Relaxed crystal structures

La4Si4O5N6 (P213), relaxed in r2SCAN:
{"group": "P2_13", "cell": {"a": 10.401}, "sites": [["La", "4a", 0.6419, 0.6419, 0.6419], ["La", "12b", 0.7142, 0.693, 0.9931], ["Si", "4a", 0.1883, 0.1883, 0.1883], ["Si", "12b", 0.3504, 0.5844, 0.5078], ["O", "4a", 0.2842, 0.2842, 0.2842], ["O", "4a", 0.7614, 0.7614, 0.7614], ["O", "12b", 0.1946, 0.6116, 0.4827], ["N", "12b", 0.092, 0.2946, 0.1034], ["N", "12b", 0.3632, 0.4314, 0.5739]]}

Nd4Si4O5N6 (P213), relaxed in r2SCAN:
{"group": "P2_13", "cell": {"a": 10.174}, "sites": [["Nd", "4a", 0.8252, 0.8252, 0.8252], ["Nd", "12b", 0.9204, 0.928, 0.1883], ["Si", "4a", 0.1698, 0.1698, 0.1698], ["Si", "12b", 0.3572, 0.594, 0.4745], ["O", "4a", 0.2668, 0.2668, 0.2668], ["O", "4a", 0.9619, 0.9619, 0.9619], ["O", "12b", 0.2143, 0.6193, 0.3973], ["N", "12b", 0.0917, 0.2737, 0.0658], ["N", "12b", 0.3448, 0.4647, 0.5808]]}

La3NdSi4O5N6 (P213), relaxed in r2SCAN:
{"group": "P2_13", "cell": {"a": 10.267}, "sites": [["Nd", "4a", 0.826, 0.826, 0.826], ["La", "12b", 0.9212, 0.9247, 0.189], ["Si", "4a", 0.1691, 0.1691, 0.1691], ["Si", "12b", 0.3574, 0.5934, 0.4717], ["O", "4a", 0.2654, 0.2654, 0.2654], ["O", "4a", 0.9614, 0.9614, 0.9614], ["O", "12b", 0.2172, 0.6168, 0.3922], ["N", "12b", 0.0981, 0.2719, 0.0608], ["N", "12b", 0.3451, 0.4664, 0.579]]}

La3SmSi4O5N6 (P213), relaxed in r2SCAN:
{"group": "P2_13", "cell": {"a": 10.226}, "sites": [["Sm", "4a", 0.8265, 0.8265, 0.8265], ["La", "12b", 0.9206, 0.9245, 0.189], ["Si", "4a", 0.169, 0.169, 0.169], ["Si", "12b", 0.3563, 0.5929, 0.4699], ["O", "4a", 0.2657, 0.2657, 0.2657], ["O", "4a", 0.9603, 0.9603, 0.9603], ["O", "12b", 0.2165, 0.6178, 0.3891], ["N", "12b", 0.0986, 0.2726, 0.0602], ["N", "12b", 0.3424, 0.4653, 0.5776]]}

CsNO3 (Pa-3), relaxed in r2SCAN:
{"group": "Pa-3", "cell": {"a": 9.017}, "sites": [["Cs", "4a", 0, 0, 0], ["Cs", "4b", 0.5, 0.5, 0.5], ["N", "8c", 0.2925, 0.2925, 0.2925], ["O", "24d", 0.2373, 0.2369, 0.4075]]}

CsNO3 (Pa-3), relaxed in PBEsol:
{"group": "Pa-3", "cell": {"a": 8.968}, "sites": [["Cs", "4a", 0, 0, 0], ["Cs", "4b", 0.5, 0.5, 0.5], ["N", "8c", 0.2937, 0.2937, 0.2937], ["O", "24d", 0.2374, 0.2384, 0.4097]]}

MgHf7O6N6 (Pa-3), relaxed in r2SCAN:
{"group": "Pa-3", "cell": {"a": 9.978}, "sites": [["Mg", "4a", 0, 0, 0], ["Hf", "4b", 0.5, 0.5, 0.5], ["Hf", "24d", 0.285, 0.0021, 0.2462], ["O", "24d", 0.1389, 0.1301, 0.9027], ["N", "24d", 0.6467, 0.6304, 0.403]]}

La3PrSi4O5N6 (P213), relaxed in r2SCAN:
{"group": "P2_13", "cell": {"a": 10.291}, "sites": [["Pr", "4a", 0.8258, 0.8258, 0.8258], ["La", "12b", 0.9217, 0.9248, 0.189], ["Si", "4a", 0.1691, 0.1691, 0.1691], ["Si", "12b", 0.3581, 0.5938, 0.4728], ["O", "4a", 0.2652, 0.2652, 0.2652], ["O", "4a", 0.9622, 0.9622, 0.9622], ["O", "12b", 0.2177, 0.6163, 0.3939], ["N", "12b", 0.0977, 0.2715, 0.0612], ["N", "12b", 0.3466, 0.467, 0.5798]]}

Mg(NO3)2 (Pa-3), relaxed in PBEsol:
{"group": "Pa-3", "cell": {"a": 7.568}, "sites": [["Mg", "4a", 0, 0, 0], ["N", "8c", 0.3233, 0.3233, 0.3233], ["O", "24d", 0.2058, 0.3246, 0.4392]]}

La4Ge4O5N6 (P213), relaxed in PBEsol:
{"group": "P2_13", "cell": {"a": 10.492}, "sites": [["La", "4a", 0.8195, 0.8195, 0.8195], ["La", "12b", 0.9164, 0.9257, 0.1806], ["Ge", "4a", 0.1652, 0.1652, 0.1652], ["Ge", "12b", 0.3589, 0.5959, 0.4758], ["O", "4a", 0.2681, 0.2681, 0.2681], ["O", "4a", 0.9627, 0.9627, 0.9627], ["O", "12b", 0.2068, 0.6221, 0.3957], ["N", "12b", 0.0725, 0.2728, 0.0678], ["N", "12b", 0.3347, 0.463, 0.5851]]}

La3NdSi4O5N6 (P213), relaxed in PBEsol:
{"group": "P2_13", "cell": {"a": 10.217}, "sites": [["Nd", "4a", 0.8262, 0.8262, 0.8262], ["La", "12b", 0.9206, 0.9248, 0.1888], ["Si", "4a", 0.1692, 0.1692, 0.1692], ["Si", "12b", 0.3565, 0.5933, 0.4713], ["O", "4a", 0.2664, 0.2664, 0.2664], ["O", "4a", 0.9619, 0.9619, 0.9619], ["O", "12b", 0.2149, 0.6177, 0.3914], ["N", "12b", 0.0959, 0.2726, 0.0615], ["N", "12b", 0.3429, 0.4655, 0.5793]]}

LaSiO2N (C2/c), relaxed in r2SCAN:
{"group": "C2/c", "cell": {"a": 12.676, "b": 7.344, "c": 10.362, "beta": 113.43}, "sites": [["La", "8f", 0.088, 0.2374, 0.4987], ["La", "4c", 0.25, 0.25, 0], ["Si", "8f", 0.1182, 0.463, 0.2458], ["Si", "4e", 0, 0.819, 0.25], ["O", "8f", 0.1271, 0.404, 0.0975], ["O", "8f", 0.225, 0.4066, 0.395], ["O", "8f", 0.0508, 0.9353, 0.398], ["N", "8f", 0.1119, 0.6948, 0.2461], ["N", "4e", 0, 0.3566, 0.25]]}
